Relaxed structures from a DFT study of perovskite LaLuO3; (001) film at +2% biaxial strain

They can include metastable forms, forms that only their symmetry keeps from distorting, and reference structures, such as a clean host or a free molecule. Many lattices were held, and may come from another functional. Learned potentials proposed many of the starting structures, and made any amorphous part.

A crystal, started in the perovskite structure (LaLuO3), relaxed in PBEsol while clamped as a (001) film:
{"group": "P2_1/m", "cell": {"a": 5.771, "b": 8.441, "c": 5.962, "beta": 92.01}, "sites": [["La", "2e", 0.0206, 0.25, 0.0472], ["La", "2e", 0.4861, 0.25, 0.5492], ["Lu", "2b", 0.5, 0, 0], ["Lu", "2c", 0, 0, 0.5], ["O", "2e", 0.1198, 0.75, 0.5509], ["O", "2e", 0.381, 0.75, 0.0486], ["O", "4f", 0.1975, 0.068, 0.8009], ["O", "4f", 0.3009, 0.0639, 0.2998]]}

A crystal, started in the perovskite structure (LaLuO3), relaxed in r2SCAN+rVV10 while clamped as a (001) film:
{"group": "P2_1/m", "cell": {"a": 5.791, "b": 8.466, "c": 5.978, "beta": 92.0}, "sites": [["La", "2e", 0.0188, 0.25, 0.0461], ["La", "2e", 0.4876, 0.25, 0.5481], ["Lu", "2b", 0.5, 0, 0], ["Lu", "2c", 0, 0, 0.5], ["O", "2e", 0.1165, 0.75, 0.5485], ["O", "2e", 0.3842, 0.75, 0.0461], ["O", "4f", 0.1962, 0.0653, 0.802], ["O", "4f", 0.3022, 0.0616, 0.3008]]}

A crystal, started in the perovskite structure (LaLuO3), relaxed in LDA while clamped as a (001) film:
{"group": "P2_1/m", "cell": {"a": 5.726, "b": 8.373, "c": 5.914, "beta": 91.98}, "sites": [["La", "2e", 0.0205, 0.25, 0.0481], ["La", "2e", 0.4858, 0.25, 0.5503], ["Lu", "2b", 0.5, 0, 0], ["Lu", "2c", 0, 0, 0.5], ["O", "2e", 0.1187, 0.75, 0.5503], ["O", "2e", 0.3821, 0.75, 0.0471], ["O", "4f", 0.1979, 0.0681, 0.8004], ["O", "4f", 0.3006, 0.0633, 0.2995]]}
